Relaxed structures: AuF2

In AuF2, a fraction x of the Au atoms was replaced by Cu. Every composition used one cell of 12 atoms with 4 of these sites, and the atoms and the lattice relaxed.

AuF2 (Cmce), relaxed in vdW-DF2 (VASP):
{"group": "Cmce", "cell": {"a": 6.068, "b": 6.232, "c": 5.358}, "sites": [["Au", "4a", 0, 0, 0], ["F", "8e", 0.25, 0.1227, 0.75]]}

AuF2 (Cmce), relaxed in r2SCAN+rVV10 (our DFT code):
{"group": "Cmce", "cell": {"a": 5.972, "b": 5.81, "c": 5.156}, "sites": [["Au", "4a", 0, 0, 0], ["F", "8e", 0.25, 0.1174, 0.75]]}

AuF2 (Cmce), relaxed in LDA (SIESTA):
{"group": "Cmce", "cell": {"a": 5.845, "b": 5.683, "c": 5.044}, "sites": [["Au", "4a", 0, 0, 0], ["F", "8e", 0.25, 0.1419, 0.75]]}

CuAu3F8 (C2/m), spin-polarized, relaxed in rVV10 (our DFT code):
{"group": "C2/m", "cell": {"a": 11.884, "b": 5.77, "c": 6.037, "beta": 120.43}, "sites": [["Au", "2c", 0, 0, 0.5], ["Au", "4i", 0.2368, 0, 0.2398], ["Cu", "2b", 0, 0.5, 0], ["F", "8j", 0.1119, 0.2666, 0.239], ["F", "8j", 0.1299, 0.2541, 0.7582]]}

CuAu3F8 (C2/m), spin-polarized, relaxed in r2SCAN+rVV10 (our DFT code):
{"group": "C2/m", "cell": {"a": 11.634, "b": 5.69, "c": 5.873, "beta": 120.18}, "sites": [["Au", "2c", 0, 0, 0.5], ["Au", "4i", 0.237, 0, 0.2396], ["Cu", "2b", 0, 0.5, 0], ["F", "8j", 0.1122, 0.2681, 0.2396], ["F", "8j", 0.1286, 0.2553, 0.7592]]}

CuAu3F8 (C2/m), spin-polarized, relaxed in HSE06+D3(BJ) (our DFT code):
{"group": "C2/m", "cell": {"a": 11.822, "b": 5.644, "c": 6.192, "beta": 121.42}, "sites": [["Au", "2c", 0, 0, 0.5], ["Au", "4i", 0.2379, 0, 0.2384], ["Cu", "2b", 0, 0.5, 0], ["F", "8j", 0.1124, 0.2657, 0.9921], ["F", "8j", 0.1286, 0.254, 0.5012]]}

CuAuF4 (C2/m), spin-polarized, relaxed in r2SCAN+D3(BJ) (our DFT code) (doubtful: two programs disagree under rVV10):
{"group": "C2/m", "cell": {"a": 5.884, "b": 5.464, "c": 4.978, "beta": 91.28}, "sites": [["Au", "2a", 0, 0, 0], ["Cu", "2d", 0, 0.5, 0.5], ["F", "8j", 0.1269, 0.2592, 0.7309]]}

CuAuF4 (C2/m), spin-polarized, relaxed in rVV10 (our DFT code) (doubtful: two programs disagree under rVV10):
{"group": "C2/m", "cell": {"a": 6.006, "b": 5.569, "c": 5.024, "beta": 91.09}, "sites": [["Au", "2a", 0, 0, 0], ["Cu", "2d", 0, 0.5, 0.5], ["F", "8j", 0.1266, 0.2593, 0.7331]]}

CuAuF4 (C2/m), spin-polarized, relaxed in vdW-DF2 (VASP):
{"group": "C2/m", "cell": {"a": 6.169, "b": 5.683, "c": 5.124, "beta": 90.01}, "sites": [["Au", "2a", 0, 0, 0], ["Cu", "2d", 0, 0.5, 0.5], ["F", "8j", 0.118, 0.2581, 0.2634]]}

CuAuF4 (C2/m), spin-polarized, relaxed in r2SCAN+rVV10 (our DFT code):
{"group": "C2/m", "cell": {"a": 5.817, "b": 5.453, "c": 4.98, "beta": 91.17}, "sites": [["Au", "2a", 0, 0, 0], ["Cu", "2d", 0, 0.5, 0.5], ["F", "8j", 0.129, 0.2588, 0.7303]]}

CuAuF4 (C2/m), spin-polarized, relaxed in HSE06+D3(BJ) (our DFT code):
{"group": "C2/m", "cell": {"a": 6.093, "b": 5.465, "c": 4.953, "beta": 91.74}, "sites": [["Au", "2a", 0, 0, 0], ["Cu", "2d", 0, 0.5, 0.5], ["F", "8j", 0.1239, 0.2595, 0.7324]]}

CuAuF4 (C2/m), spin-polarized, relaxed in LDA (SIESTA):
{"group": "C2/m", "cell": {"a": 5.568, "b": 5.422, "c": 4.924, "beta": 90.95}, "sites": [["Au", "2a", 0, 0, 0], ["Cu", "2d", 0, 0.5, 0.5], ["F", "8j", 0.1366, 0.2551, 0.2657]]}

Cu3AuF8 (C2/m), spin-polarized, not the ground state, relaxed in rVV10 (our DFT code):
{"group": "C2/m", "cell": {"a": 11.291, "b": 5.404, "c": 5.943, "beta": 120.47}, "sites": [["Au", "2a", 0, 0, 0], ["Cu", "2d", 0, 0.5, 0.5], ["Cu", "4i", 0.2367, 0, 0.7286], ["F", "8j", 0.1214, 0.2543, 0.7457], ["F", "8j", 0.1357, 0.2613, 0.269]]}

Cu3AuF8 (C2/m), spin-polarized, not the ground state, relaxed in r2SCAN+rVV10 (our DFT code):
{"group": "C2/m", "cell": {"a": 11.032, "b": 5.306, "c": 5.772, "beta": 119.56}, "sites": [["Au", "2a", 0, 0, 0], ["Cu", "2d", 0, 0.5, 0.5], ["Cu", "4i", 0.2363, 0, 0.7222], ["F", "8j", 0.122, 0.2546, 0.7448], ["F", "8j", 0.1357, 0.262, 0.2759]]}

Cu3AuF8 (C2/m), spin-polarized, not the ground state, relaxed in HSE06+D3(BJ) (our DFT code):
{"group": "C2/m", "cell": {"a": 11.142, "b": 5.314, "c": 5.979, "beta": 120.23}, "sites": [["Au", "2a", 0, 0, 0], ["Cu", "2d", 0, 0.5, 0.5], ["Cu", "4i", 0.2373, 0, 0.7218], ["F", "8j", 0.1219, 0.2533, 0.7363], ["F", "8j", 0.135, 0.2611, 0.272]]}

CuF2 (Cmce), spin-polarized, relaxed in vdW-DF2 (VASP):
{"group": "Cmce", "cell": {"a": 5.319, "b": 5.939, "c": 4.792}, "sites": [["Cu", "4a", 0, 0, 0], ["F", "8e", 0.25, 0.1314, 0.75]]}

CuF2 (Cmce), spin-polarized, relaxed in r2SCAN+rVV10 (our DFT code):
{"group": "Cmce", "cell": {"a": 5.144, "b": 5.531, "c": 4.678}, "sites": [["Cu", "4a", 0, 0, 0], ["F", "8e", 0.25, 0.1381, 0.75]]}

CuF2 (Cmce), spin-polarized, relaxed in HSE06+D3(BJ) (our DFT code):
{"group": "Cmce", "cell": {"a": 5.174, "b": 5.667, "c": 4.704}, "sites": [["Cu", "4a", 0, 0, 0], ["F", "8e", 0.25, 0.1308, 0.75]]}
